Relaxed surfaces of HfSi2 (Cmcm)

Miller indices refer to the conventional cell with roughly a = 3.6 Å, b = 14.5 Å, c = 3.6 Å. A slab's termination, or an adsorbate's site, needn't be the most stable one. Unless it was free, the lattice is the bulk crystal's, which may come from another functional.

A (021) slab (6 Hf and 12 Si atoms), relaxed in RPBE:
18
Lattice="3.7038 0 0 1.8519 8.2268 0 0 0 23.9336" pbc="T T F"
Si 3.704 5.77 7.475
Si 3.704 1.981 7.877
Hf 1.852 7.556 8.576
Hf 1.852 4.039 8.78
Si 1.852 1.288 9.421
Si 3.704 5.979 9.821
Si 3.704 3.766 10.764
Si 3.704 0.406 11.166
Hf 1.852 5.917 11.803
Hf 1.852 2.319 12.131
Si 3.704 7.83 12.767
Si 3.704 4.469 13.17
Si 3.704 2.256 14.112
Si 1.852 6.948 14.513
Hf 1.852 4.197 15.154
Hf 1.852 0.679 15.358
Si 3.704 6.254 16.056
Si 3.704 2.465 16.459

A (021) slab with C added as an adsorbate (1 C, 12 Hf and 24 Si atoms), relaxed in RPBE with the first 22 atoms held:
37
Lattice="7.4076 0 0 1.8519 8.2268 0 0 0 23.9336" pbc="T T F"
Si 3.704 5.77 6.225
Si 7.408 5.77 6.225
Si 3.704 1.981 6.627
Si 7.408 1.981 6.627
Hf 1.852 7.556 7.326
Hf 5.556 7.556 7.326
Hf 1.852 4.039 7.53
Hf 5.556 4.039 7.53
Si 1.852 1.288 8.171
Si 5.556 1.288 8.171
Si 3.704 5.979 8.571
Si 7.408 5.979 8.571
Si 3.704 3.766 9.514
Si 7.408 3.766 9.514
Si 3.704 0.406 9.916
Si 7.408 0.406 9.916
Hf 1.852 5.917 10.553
Hf 5.556 5.917 10.553
Hf 1.852 2.319 10.881
Hf 5.556 2.319 10.881
Si 3.704 7.83 11.517
Si 7.408 7.83 11.517
Si 3.701 4.419 11.883
Si 7.41 4.457 11.871
Si 3.695 2.218 12.876
Si 7.413 2.255 12.855
Si 5.575 6.991 13.243
Si 1.828 6.975 13.254
Hf 5.574 4.243 13.884
Hf 1.828 4.252 13.885
Hf 1.829 0.707 14.126
Hf 5.578 0.726 14.115
Si 7.399 6.304 14.792
Si 3.704 6.262 14.928
Si 7.42 2.514 15.208
Si 3.694 2.636 15.318
C 3.706 4.485 15.273

A (021) slab with C added as an adsorbate (1 C, 12 Hf and 24 Si atoms), relaxed in RPBE with the first 22 atoms held:
37
Lattice="7.4076 0 0 1.8519 8.2268 0 0 0 23.9336" pbc="T T F"
Si 3.704 5.77 6.225
Si 7.408 5.77 6.225
Si 3.704 1.981 6.627
Si 7.408 1.981 6.627
Hf 1.852 7.556 7.326
Hf 5.556 7.556 7.326
Hf 1.852 4.039 7.53
Hf 5.556 4.039 7.53
Si 1.852 1.288 8.171
Si 5.556 1.288 8.171
Si 3.704 5.979 8.571
Si 7.408 5.979 8.571
Si 3.704 3.766 9.514
Si 7.408 3.766 9.514
Si 3.704 0.406 9.916
Si 7.408 0.406 9.916
Hf 1.852 5.917 10.553
Hf 5.556 5.917 10.553
Hf 1.852 2.319 10.881
Hf 5.556 2.319 10.881
Si 3.704 7.83 11.517
Si 7.408 7.83 11.517
Si 3.716 4.444 11.898
Si 7.394 4.445 11.898
Si 3.725 2.221 12.854
Si 7.382 2.232 12.855
Si 1.834 6.939 13.269
Si 5.555 6.935 13.259
Hf 1.853 4.197 13.888
Hf 5.554 4.23 13.896
Hf 1.837 0.643 14.093
Hf 5.561 0.685 14.14
Si 3.714 6.208 14.8
Si 7.385 6.269 14.815
Si 3.658 2.417 15.319
Si 7.435 2.435 15.328
C 1.844 2.528 15.46
